Relaxed structures: Pnma Li3PO4(101) on P63mc GaN(0001)A

1 cell of Li3PO4(101) on 8 of GaN(0001)A, with [010] along [11-20]; the film is strained by +5.0% and −4.1% in the plane and −0.6% along its normal. The learned potential PET-MAD placed the film on the substrate, for up to three pairs of terminations. DFT then relaxed up to 6 Å on each side of the interface, with the rest of the substrate held and the rest of the film rigid, and the same atoms of each slab alone.

The interface (72 Ga, 48 Li, 72 N, 64 O and 16 P atoms), relaxed in r2SCAN+rVV10:
272
Lattice="6.3647 0 0 0 11.0241 0 0 0 56" pbc="T T F"
Ga 3.207 3.675 7.122
Ga 0.025 9.187 7.122
N 3.183 3.672 9.055
N 0.001 9.184 9.055
N 1.587 0.918 9.201
N 4.774 0.918 9.201
N 6.363 3.671 9.202
N 1.592 6.43 9.201
N 4.769 6.43 9.201
N 3.181 9.183 9.202
Ga 3.182 1.805 9.646
Ga 6.363 1.836 9.595
Ga 1.565 4.607 9.645
Ga 4.8 4.608 9.648
Ga 3.181 7.348 9.595
Ga 6.364 7.317 9.646
Ga 1.617 10.12 9.648
Ga 4.747 10.119 9.645
N 0.001 1.837 11.659
N 3.183 1.847 11.655
N 1.601 4.588 11.654
N 4.766 4.588 11.655
N 3.183 7.349 11.659
N 0.001 7.359 11.655
N 1.584 10.1 11.655
N 4.783 10.1 11.654
Ga 1.589 0.92 12.227
Ga 4.778 0.92 12.227
Ga 0.001 3.671 12.227
Ga 1.596 6.433 12.227
Ga 4.771 6.433 12.227
Ga 3.184 9.183 12.227
Ga 3.183 3.675 12.252
Ga 0.001 9.187 12.252
N 1.591 0.919 14.211
N 4.774 0.919 14.211
N 0 3.675 14.211
N 3.182 3.675 14.211
N 1.591 6.431 14.211
N 4.774 6.431 14.211
N 0 9.187 14.211
N 3.182 9.187 14.211
Ga 0 1.837 14.85
Ga 3.182 1.837 14.85
Ga 1.591 4.593 14.85
Ga 4.774 4.593 14.85
Ga 0 7.349 14.85
Ga 3.182 7.349 14.85
Ga 1.591 10.105 14.85
Ga 4.774 10.105 14.85
N 0 1.837 16.802
N 3.182 1.837 16.802
N 1.591 4.593 16.802
N 4.774 4.593 16.802
N 0 7.349 16.802
N 3.182 7.349 16.802
N 1.591 10.105 16.802
N 4.774 10.105 16.802
Ga 1.591 0.919 17.441
Ga 4.774 0.919 17.441
Ga 0 3.675 17.441
Ga 3.182 3.675 17.441
Ga 1.591 6.431 17.441
Ga 4.774 6.431 17.441
Ga 0 9.187 17.441
Ga 3.182 9.187 17.441
N 1.591 0.919 19.394
N 4.774 0.919 19.394
N 0 3.675 19.394
N 3.182 3.675 19.394
N 1.591 6.431 19.394
N 4.774 6.431 19.394
N 0 9.187 19.394
N 3.182 9.187 19.394
Ga 0 1.837 20.033
Ga 3.182 1.837 20.033
Ga 1.591 4.593 20.033
Ga 4.774 4.593 20.033
Ga 0 7.349 20.033
Ga 3.182 7.349 20.033
Ga 1.591 10.105 20.033
Ga 4.774 10.105 20.033
N 0 1.837 21.985
N 3.182 1.837 21.985
N 1.591 4.593 21.985
N 4.774 4.593 21.985
N 0 7.349 21.985
N 3.182 7.349 21.985
N 1.591 10.105 21.985
N 4.774 10.105 21.985
Ga 1.591 0.919 22.624
Ga 4.774 0.919 22.624
Ga 0 3.675 22.624
Ga 3.182 3.675 22.624
Ga 1.591 6.431 22.624
Ga 4.774 6.431 22.624
Ga 0 9.187 22.624
Ga 3.182 9.187 22.624
N 1.591 0.919 24.576
N 4.774 0.919 24.576
N 0 3.675 24.576
N 3.182 3.675 24.576
N 1.591 6.431 24.576
N 4.774 6.431 24.576
N 0 9.187 24.576
N 3.182 9.187 24.576
Ga 0 1.837 25.215
Ga 3.182 1.837 25.215
Ga 1.591 4.593 25.215
Ga 4.774 4.593 25.215
Ga 0 7.349 25.215
Ga 3.182 7.349 25.215
Ga 1.591 10.105 25.215
Ga 4.774 10.105 25.215
N 1.579 4.596 27.134
N 4.738 4.593 27.144
N 0.008 1.816 27.162
N 3.209 1.826 27.165
N 0.001 7.369 27.175
N 3.168 7.367 27.181
N 1.603 10.101 27.174
N 4.797 10.108 27.183
Ga 6.352 3.679 27.745
Ga 4.772 6.431 27.709
Ga 1.621 0.912 27.761
Ga 3.134 3.661 27.823
Ga 1.572 6.403 27.802
Ga 4.784 0.898 27.881
Ga 0.013 9.216 27.891
Ga 3.208 9.232 27.851
N 6.281 3.681 29.631
N 1.641 0.933 29.74
N 3.099 3.67 29.74
N 4.753 6.436 29.705
N 1.575 6.428 29.773
N 3.22 9.219 29.815
N 4.82 0.941 29.863
N 0.083 9.186 29.851
Ga 3.135 7.392 29.985
Ga 0.047 1.9 30.055
Ga 4.7 4.538 30.111
Ga 6.362 7.356 30.156
Ga 3.236 1.884 30.293
Li 1.442 4.564 30.288
Ga 1.65 10.129 30.379
Li 4.861 10.098 30.627
O 4.625 4.559 32.041
O 0.855 4.597 32.162
O 3.257 1.756 32.319
O 2.021 10.547 32.276
Li 5.24 1.085 32.47
Li 2.682 4.89 32.467
O 5.856 6.68 32.575
O 5.402 10.306 32.603
P 5.916 5.131 32.709
O 0.76 1.717 32.79
P 2.071 0.925 32.932
Li 4.253 7.53 33.187
Li 0.973 7.628 33.178
O 2.588 6.661 33.464
P 5.545 9.843 34.042
Li 0.889 3.353 34.078
O 5.767 4.63 34.151
Li 4.21 3.544 34.284
O 0.485 9.027 34.273
O 2.396 0.695 34.434
O 4.311 8.954 34.356
Li 2.43 9.713 34.354
O 2.541 4.427 34.575
P 2.532 5.956 34.851
O 5.567 11.018 35.059
Li 5.701 5.817 35.505
Li 0.84 0.854 35.594
Li 3.962 0.862 35.607
O 1.256 6.374 35.602
O 3.786 6.343 35.652
O 0.577 2.709 36.026
O 4.392 2.712 36.006
Li 0.846 8.23 35.981
Li 4.044 8.199 36.045
Li 2.458 3.359 36.348
O 2.446 9.071 36.505
P 5.666 3.119 36.795
O 5.659 4.641 37.049
O 5.643 8.472 37.049
Li 5.642 10.386 37.075
O 1.189 0.029 37.386
O 3.733 0.028 37.388
Li 0.885 5.59 37.394
Li 4.038 5.589 37.394
P 2.461 10.193 37.552
O 2.46 4.609 37.843
O 5.643 2.423 38.179
P 5.641 7.865 38.471
Li 0.854 1.444 38.633
Li 4.063 1.443 38.631
O 0.549 7.005 38.638
O 4.369 7.006 38.637
Li 2.459 7.673 38.947
O 2.46 2.397 39.047
O 2.46 9.585 38.974
P 2.46 3.929 39.231
O 5.641 9.001 39.514
Li 5.643 3.68 39.65
O 1.186 4.355 39.989
O 3.735 4.355 39.989
Li 0.895 9.892 40.039
Li 4.025 9.892 40.042
O 0.551 0.694 40.419
O 4.368 0.695 40.422
Li 0.846 6.183 40.372
Li 4.072 6.182 40.372
Li 2.46 1.37 40.759
O 2.461 7.072 40.898
P 5.643 1.121 41.179
O 5.643 2.652 41.364
O 5.643 6.487 41.437
Li 5.642 8.401 41.462
Li 0.885 3.605 41.782
Li 4.038 3.604 41.781
O 1.189 9.068 41.774
O 3.733 9.068 41.775
P 2.461 8.208 41.94
O 2.46 2.625 42.231
O 5.643 0.438 42.567
P 5.641 5.88 42.859
O 0.549 5.021 43.026
O 4.369 5.021 43.025
Li 0.854 10.483 43.021
Li 4.063 10.483 43.019
Li 2.459 5.688 43.335
O 2.46 0.412 43.435
O 2.46 7.6 43.361
P 2.46 1.944 43.619
O 5.643 7.015 43.902
Li 5.658 1.732 44.052
O 1.188 2.354 44.389
O 3.742 2.358 44.371
Li 0.886 7.922 44.385
Li 4.04 7.869 44.38
Li 0.828 4.171 44.727
Li 4.045 4.186 44.715
O 0.557 9.768 44.801
O 4.365 9.714 44.907
Li 2.426 10.521 45.194
O 2.44 5.077 45.266
P 5.677 10.18 45.603
O 5.6 4.4 45.693
O 5.644 0.675 45.815
Li 5.697 6.332 45.904
O 1.202 7.101 46.089
Li 4.032 1.704 46.181
O 3.754 7.037 46.18
Li 0.868 1.69 46.3
P 2.433 6.206 46.317
O 2.476 0.763 46.639
Li 3.948 8.791 46.748
O 5.707 9.457 46.979
P 5.625 4.021 47.204
Li 0.993 8.568 47.24
O 0.512 3.172 47.456
O 4.334 3.166 47.49
Li 2.325 3.786 47.526
O 2.538 9.487 47.589
O 2.446 5.633 47.732
O 5.588 5.32 47.996
P 2.477 10.983 47.991
Li 4.098 6.259 48.191
Li 5.746 10.792 48.362
O 1.187 0.246 48.736
O 3.796 0.341 48.724
Li 4.34 2.034 48.915

The strained slab of Pnma Li3PO4(101) alone (48 Li, 64 O and 16 P atoms), relaxed in r2SCAN+rVV10:
128
Lattice="6.3647 0 0 0 11.0241 0 0 0 30.72" pbc="T T F"
Li 1.021 2.987 6.622
O 0.623 4.725 6.831
O 4.393 4.807 6.859
Li 4.069 10.259 6.97
Li 2.578 5.242 7.238
O 2.481 10.806 7.528
P 5.686 5.098 7.599
O 5.64 10.454 7.81
O 5.748 6.587 8.023
O 1.217 1.925 8.087
O 3.771 1.871 8.173
Li 5.645 1.271 8.332
Li 0.861 7.58 8.319
P 2.486 1.05 8.375
O 2.472 6.638 8.585
Li 4.233 7.345 8.688
O 5.707 4.28 8.941
P 5.659 9.879 9.229
Li 4.079 3.396 9.28
Li 0.907 3.374 9.394
O 4.377 9.034 9.447
O 0.556 9.028 9.464
Li 2.437 9.734 9.615
O 2.488 4.395 9.743
O 2.415 0.629 9.869
P 2.478 5.917 9.963
O 5.65 0.041 10.236
Li 5.713 5.599 10.354
O 3.784 6.352 10.679
Li 4.013 0.888 10.832
O 1.227 6.327 10.761
Li 0.89 0.881 10.872
O 0.574 2.716 11.195
O 4.383 2.716 11.18
Li 0.865 8.171 11.165
Li 4.075 8.197 11.184
Li 2.493 3.352 11.51
O 2.47 9.063 11.67
P 5.655 3.128 11.95
O 5.655 4.656 12.153
O 5.654 8.477 12.206
Li 5.654 10.391 12.231
O 1.2 0.035 12.543
O 3.745 0.034 12.544
Li 0.896 5.596 12.55
Li 4.049 5.595 12.55
P 2.472 10.199 12.709
O 2.472 4.615 12.999
O 5.655 2.429 13.335
P 5.653 7.871 13.628
Li 0.865 1.45 13.789
Li 4.075 1.449 13.788
O 0.56 7.011 13.795
O 4.38 7.012 13.793
Li 2.471 7.679 14.104
O 2.471 9.591 14.13
O 2.471 2.403 14.203
P 2.472 3.934 14.387
O 5.652 9.007 14.67
Li 5.654 3.686 14.806
O 1.197 4.361 15.145
O 3.746 4.361 15.145
Li 0.907 9.897 15.195
Li 4.037 9.898 15.198
Li 0.857 6.189 15.528
Li 4.084 6.188 15.528
O 0.563 0.7 15.576
O 4.379 0.7 15.578
Li 2.471 1.375 15.915
O 2.472 7.078 16.055
P 5.654 1.127 16.336
O 5.654 2.658 16.52
O 5.654 6.493 16.593
Li 5.654 8.406 16.619
Li 0.896 3.611 16.938
Li 4.049 3.61 16.938
O 1.2 9.074 16.93
O 3.745 9.074 16.932
P 2.472 8.214 17.096
O 2.472 2.631 17.387
O 5.655 0.444 17.723
P 5.653 5.886 18.015
O 0.56 5.026 18.183
O 4.38 5.027 18.181
Li 0.865 10.489 18.177
Li 4.075 10.489 18.175
Li 2.471 5.694 18.491
O 2.471 7.606 18.518
O 2.471 0.418 18.591
P 2.472 1.95 18.775
O 5.655 7.021 19.058
Li 5.67 1.738 19.208
O 1.2 2.36 19.545
O 3.754 2.364 19.528
Li 0.898 7.928 19.541
Li 4.052 7.875 19.537
Li 0.839 4.177 19.883
Li 4.057 4.192 19.871
O 0.569 9.774 19.957
O 4.376 9.72 20.063
O 2.452 5.083 20.422
Li 2.438 10.527 20.351
O 5.612 4.406 20.849
P 5.688 10.186 20.759
O 5.655 0.681 20.972
Li 5.709 6.338 21.061
O 1.213 7.107 21.245
Li 4.044 1.71 21.337
O 3.766 7.043 21.337
Li 0.879 1.696 21.457
P 2.444 6.212 21.473
O 2.488 0.769 21.795
Li 3.96 8.797 21.904
O 5.719 9.463 22.135
P 5.637 4.027 22.36
Li 1.004 8.574 22.396
O 0.523 3.178 22.612
O 4.346 3.172 22.647
Li 2.337 3.792 22.682
O 2.55 9.493 22.745
O 2.458 5.638 22.888
P 2.489 10.989 23.147
O 5.599 5.326 23.152
Li 4.109 6.265 23.347
Li 5.758 10.798 23.519
O 1.199 0.252 23.893
O 3.808 0.347 23.881
Li 4.351 2.04 24.072

The interface (72 Ga, 48 Li, 72 N, 64 O and 16 P atoms), relaxed in r2SCAN+rVV10:
272
Lattice="6.3647 0 0 0 11.0241 0 0 0 53.76" pbc="T T F"
N 1.593 0.886 6.608
N 3.21 3.69 6.608
N 6.339 3.689 6.61
N 4.775 6.398 6.608
N 0.028 9.202 6.608
N 3.156 9.201 6.61
Ga 0.217 1.96 7.216
Ga 2.969 1.961 7.215
Ga 1.592 4.343 7.215
Ga 4.775 4.594 7.153
Ga 3.4 7.472 7.216
Ga 6.151 7.473 7.215
Ga 4.775 9.855 7.215
Ga 1.593 10.106 7.153
N 3.195 1.831 9.148
N 6.354 1.831 9.149
N 1.592 4.606 9.148
N 0.013 7.343 9.148
N 3.171 7.343 9.149
N 4.775 10.118 9.148
N 4.775 4.594 9.172
N 1.593 10.106 9.172
Ga 1.593 0.893 9.783
Ga 4.774 0.918 9.781
Ga 3.207 3.688 9.783
Ga 6.343 3.688 9.783
Ga 1.592 6.43 9.781
Ga 4.775 6.405 9.783
Ga 0.024 9.2 9.783
Ga 3.161 9.2 9.783
N 1.591 0.919 11.732
N 4.774 0.919 11.732
N 0 3.675 11.732
N 3.182 3.675 11.732
N 1.591 6.431 11.732
N 4.774 6.431 11.732
N 0 9.187 11.732
N 3.182 9.187 11.732
Ga 0 1.837 12.371
Ga 3.182 1.837 12.371
Ga 1.591 4.593 12.371
Ga 4.774 4.593 12.371
Ga 0 7.349 12.371
Ga 3.182 7.349 12.371
Ga 1.591 10.105 12.371
Ga 4.774 10.105 12.371
N 0 1.837 14.323
N 3.182 1.837 14.323
N 1.591 4.593 14.323
N 4.774 4.593 14.323
N 0 7.349 14.323
N 3.182 7.349 14.323
N 1.591 10.105 14.323
N 4.774 10.105 14.323
Ga 1.591 0.919 14.962
Ga 4.774 0.919 14.962
Ga 0 3.675 14.962
Ga 3.182 3.675 14.962
Ga 1.591 6.431 14.962
Ga 4.774 6.431 14.962
Ga 0 9.187 14.962
Ga 3.182 9.187 14.962
N 1.591 0.919 16.914
N 4.774 0.919 16.914
N 0 3.675 16.914
N 3.182 3.675 16.914
N 1.591 6.431 16.914
N 4.774 6.431 16.914
N 0 9.187 16.914
N 3.182 9.187 16.914
Ga 0 1.837 17.553
Ga 3.182 1.837 17.553
Ga 1.591 4.593 17.553
Ga 4.774 4.593 17.553
Ga 0 7.349 17.553
Ga 3.182 7.349 17.553
Ga 1.591 10.105 17.553
Ga 4.774 10.105 17.553
N 0 1.837 19.506
N 3.182 1.837 19.506
N 1.591 4.593 19.506
N 4.774 4.593 19.506
N 0 7.349 19.506
N 3.182 7.349 19.506
N 1.591 10.105 19.506
N 4.774 10.105 19.506
Ga 1.591 0.919 20.145
Ga 4.774 0.919 20.145
Ga 0 3.675 20.145
Ga 3.182 3.675 20.145
Ga 1.591 6.431 20.145
Ga 4.774 6.431 20.145
Ga 0 9.187 20.145
Ga 3.182 9.187 20.145
N 1.591 0.919 22.097
N 4.774 0.919 22.097
N 0 3.675 22.097
N 3.182 3.675 22.097
N 1.591 6.431 22.097
N 4.774 6.431 22.097
N 0 9.187 22.097
N 3.182 9.187 22.097
Ga 0 1.837 22.736
Ga 3.182 1.837 22.736
Ga 1.591 4.593 22.736
Ga 4.774 4.593 22.736
Ga 0 7.349 22.736
Ga 3.182 7.349 22.736
Ga 1.591 10.105 22.736
Ga 4.774 10.105 22.736
N 1.566 10.129 24.64
N 3.215 1.839 24.665
N 6.36 1.825 24.694
N 1.586 4.607 24.731
N 4.808 4.56 24.68
N 0.016 7.35 24.673
N 3.162 7.36 24.704
N 4.742 10.1 24.682
Ga 4.782 6.422 25.249
Ga 1.616 0.929 25.284
Ga 3.195 3.669 25.28
Ga 3.119 9.227 25.338
Ga 6.36 9.201 25.289
Ga 4.781 0.891 25.364
Ga 0.028 3.625 25.379
Ga 1.579 6.459 25.411
N 4.793 6.349 27.141
N 1.684 0.998 27.175
N 3.219 3.673 27.232
N 6.361 9.229 27.181
N 4.774 0.842 27.35
N 2.988 9.284 27.273
N 0.061 3.567 27.435
N 1.573 6.483 27.469
Ga 4.828 4.569 27.741
Ga 3.24 1.847 27.826
Ga 1.65 4.597 27.873
Ga 3.304 7.449 27.869
Ga 4.708 9.914 27.922
Ga 6.203 7.481 27.984
Ga 1.402 10.275 28.032
Ga 0.076 1.579 28.087
N 4.683 8.134 29.136
N 0.459 0.258 29.5
O 4.612 4.62 29.684
O 2.078 4.417 29.812
O 3.483 2.325 29.886
O 1.087 8.42 30.06
Li 5.798 9.553 30.239
P 3.425 3.816 30.324
Li 4.694 6.582 30.29
Li 3.118 8.553 30.331
Li 1.911 1.084 30.831
Li 0.481 4.424 30.854
O 3.965 10.036 30.879
Li 5.704 1.127 30.951
O 6.331 6.422 31.177
P 1.03 7.542 31.321
O 2.452 6.979 31.524
O 0.62 2.435 31.686
O 3.589 4.045 31.827
P 3.885 10.42 32.35
O 2.57 0.19 32.545
O 5.171 0.22 32.607
Li 2.39 5.423 32.579
Li 5.442 5.496 32.607
O 0.657 8.41 32.571
Li 0.721 10.403 32.818
O 0.682 4.573 32.915
P 0.655 3.028 33.107
O 3.881 9.211 33.329
Li 3.814 3.076 33.478
Li 2.324 8.126 33.7
Li 5.473 8.201 33.779
O 1.908 2.629 33.904
O 5.742 2.68 33.894
O 5.091 6.327 34.239
Li 2.28 0.831 34.289
Li 5.465 0.863 34.323
O 2.554 6.285 34.313
Li 0.69 5.646 34.645
O 0.688 10.941 34.761
P 3.845 5.878 35.048
O 3.87 4.347 35.208
O 3.869 0.511 35.303
Li 3.868 9.621 35.329
Li 2.264 3.393 35.648
Li 5.476 3.393 35.648
O 1.96 8.954 35.642
O 5.78 8.953 35.641
P 0.687 9.814 35.807
O 0.686 4.373 36.097
O 3.87 6.559 36.433
P 3.868 1.117 36.726
O 2.595 1.976 36.891
O 5.14 1.977 36.893
Li 2.29 7.539 36.886
Li 5.445 7.539 36.887
Li 0.686 1.31 37.202
O 0.686 10.421 37.228
O 0.686 6.585 37.301
P 0.686 5.054 37.485
O 3.867 11.005 37.768
Li 3.869 5.302 37.904
O 1.961 4.628 38.243
O 5.777 4.627 38.243
Li 2.252 10.115 38.296
Li 5.486 10.115 38.293
Li 2.298 2.8 38.626
Li 5.437 2.799 38.627
O 2.594 8.288 38.676
O 5.142 8.289 38.673
Li 0.686 7.613 39.013
O 0.687 1.911 39.153
P 3.869 7.862 39.434
O 3.869 6.33 39.618
Li 3.868 0.582 39.717
O 3.869 2.496 39.691
Li 2.264 5.378 40.036
Li 5.476 5.378 40.036
O 1.96 10.939 40.03
O 5.78 10.938 40.028
P 0.687 0.774 40.194
O 0.686 6.358 40.485
O 3.87 8.544 40.821
P 3.868 3.102 41.114
O 2.595 3.961 41.279
O 5.14 3.962 41.281
Li 2.29 9.524 41.273
Li 5.445 9.524 41.275
O 0.686 1.382 41.616
Li 0.686 3.294 41.59
O 0.686 8.57 41.689
P 0.686 7.039 41.873
O 3.869 1.967 42.156
Li 3.885 7.251 42.306
Li 2.266 1.113 42.635
Li 5.477 1.06 42.639
O 1.968 6.624 42.626
O 5.779 6.629 42.643
Li 2.271 4.796 42.969
Li 5.419 4.811 42.981
O 5.148 10.238 43.055
O 2.591 10.292 43.161
Li 0.653 9.486 43.449
O 0.666 3.905 43.52
O 3.827 4.583 43.947
P 3.903 9.827 43.857
O 3.87 8.308 44.07
Li 3.924 2.651 44.158
O 5.793 1.881 44.343
O 1.981 1.946 44.435
Li 2.259 7.278 44.435
P 0.659 2.777 44.571
Li 5.459 7.293 44.555
O 0.703 8.22 44.893
Li 2.174 0.192 45.002
O 3.934 10.55 45.233
Li 5.584 0.414 45.495
P 3.852 4.961 45.458
O 2.561 5.816 45.745
O 5.103 5.811 45.71
Li 0.552 5.196 45.78
O 0.765 10.519 45.843
O 0.673 3.35 45.986
P 0.703 9.023 46.245
O 3.814 3.662 46.25
Li 2.324 2.724 46.445
Li 3.972 9.214 46.617
O 2.023 8.642 46.979
O 5.778 8.737 46.991
Li 2.566 6.948 47.169
